Relaxed surfaces of Ti3TaC2 (R-3m)

Miller indices refer to the conventional cell with roughly a = 6.2 Å, c = 14.5 Å. A slab's termination, or an adsorbate's site, needn't be the most stable one. Unless it was free, the lattice is the bulk crystal's, which may come from another functional.

A (0001) slab with H added as an adsorbate (C8HTa4Ti12), relaxed in RPBE with the first 12 atoms held:
25
Lattice="6.2415 0 0 -3.1208 5.4053 0 0 0 22.1043" pbc="T T F"
Ti 0 1.791 6.233
Ti -1.569 4.51 6.233
Ti 1.569 4.51 6.233
Ta 3.121 1.802 6.254
C 0 0 7.306
C 3.121 0 7.351
C -1.56 2.703 7.351
C 1.56 2.703 7.351
Ti 1.533 0.885 8.545
Ti 4.708 0.885 8.545
Ti 3.121 3.635 8.545
Ta 0 3.604 8.556
Ta 0.001 -0.001 11.052
Ti -1.537 2.707 11.065
Ti 1.539 2.715 11.05
Ti 0.008 5.383 11.065
C 4.693 0.894 12.245
C 1.561 0.894 12.256
C -0.004 3.606 12.282
C 3.127 3.606 12.256
Ti 0.016 1.824 13.372
Ta 3.113 1.806 13.358
Ti -1.543 4.494 13.372
Ti 1.549 4.479 13.372
H 1.58 2.691 14.386

A (0001) slab with H added as an adsorbate (C8HTa4Ti12), relaxed in RPBE with the first 12 atoms held:
25
Lattice="6.2415 0 0 -3.1208 5.4053 0 0 0 22.1043" pbc="T T F"
Ti 0 1.791 6.233
Ti -1.569 4.51 6.233
Ti 1.569 4.51 6.233
Ta 3.121 1.802 6.254
C 0 0 7.306
C 3.121 0 7.351
C -1.56 2.703 7.351
C 1.56 2.703 7.351
Ti 1.533 0.885 8.545
Ti 4.708 0.885 8.545
Ti 3.121 3.635 8.545
Ta 0 3.604 8.556
Ta 0 0 11.039
Ti -1.518 2.727 11.068
Ti 1.518 2.727 11.068
Ti 0 5.356 11.068
C 1.566 0.904 12.241
C 4.676 0.904 12.241
C 3.121 3.597 12.241
C 0 3.604 12.319
Ta 3.121 1.802 13.343
Ti 0 1.772 13.389
Ti -1.586 4.519 13.389
Ti 1.586 4.519 13.389
H 0 0 14.37

A (0001) slab with S added as an adsorbate (C8STa4Ti12), relaxed in RPBE with the first 12 atoms held:
25
Lattice="6.2415 0 0 -3.1208 5.4053 0 0 0 22.1043" pbc="T T F"
Ti 0 1.791 6.233
Ti -1.569 4.51 6.233
Ti 1.569 4.51 6.233
Ta 3.121 1.802 6.254
C 0 0 7.306
C 3.121 0 7.351
C -1.56 2.703 7.351
C 1.56 2.703 7.351
Ti 1.533 0.885 8.545
Ti 4.708 0.885 8.545
Ti 3.121 3.635 8.545
Ta 0 3.604 8.556
Ta 0.001 0.005 11.055
Ti -1.546 2.721 11.054
Ti 1.548 2.721 11.054
Ti 0.001 5.393 11.065
C 3.122 3.62 12.244
C 1.561 0.908 12.268
C 4.683 0.908 12.268
C 0.001 3.609 12.268
Ti 0.001 1.842 13.354
Ta 3.122 1.793 13.392
Ti -1.525 4.502 13.41
Ti 1.527 4.502 13.41
S 0.001 5.392 15.15

A (0001) slab with S added as an adsorbate (C8STa4Ti12), relaxed in RPBE with the first 12 atoms held:
25
Lattice="6.2415 0 0 -3.1208 5.4053 0 0 0 22.1043" pbc="T T F"
Ti 0 1.791 6.233
Ti -1.569 4.51 6.233
Ti 1.569 4.51 6.233
Ta 3.121 1.802 6.254
C 0 0 7.306
C 3.121 0 7.351
C -1.56 2.703 7.351
C 1.56 2.703 7.351
Ti 1.533 0.885 8.545
Ti 4.708 0.885 8.545
Ti 3.121 3.635 8.545
Ta 0 3.604 8.556
Ta 0.001 0.001 11.045
Ti -1.514 2.729 11.098
Ti 1.543 2.749 11.061
Ti 0.032 5.367 11.061
C 1.585 0.915 12.147
C 4.694 0.899 12.27
C 0.02 3.615 12.342
C 3.126 3.616 12.27
Ti 1.576 4.513 13.349
Ti 0.034 1.79 13.395
Ta 3.111 1.796 13.373
Ti -1.553 4.54 13.395
S 1.582 0.914 15.154
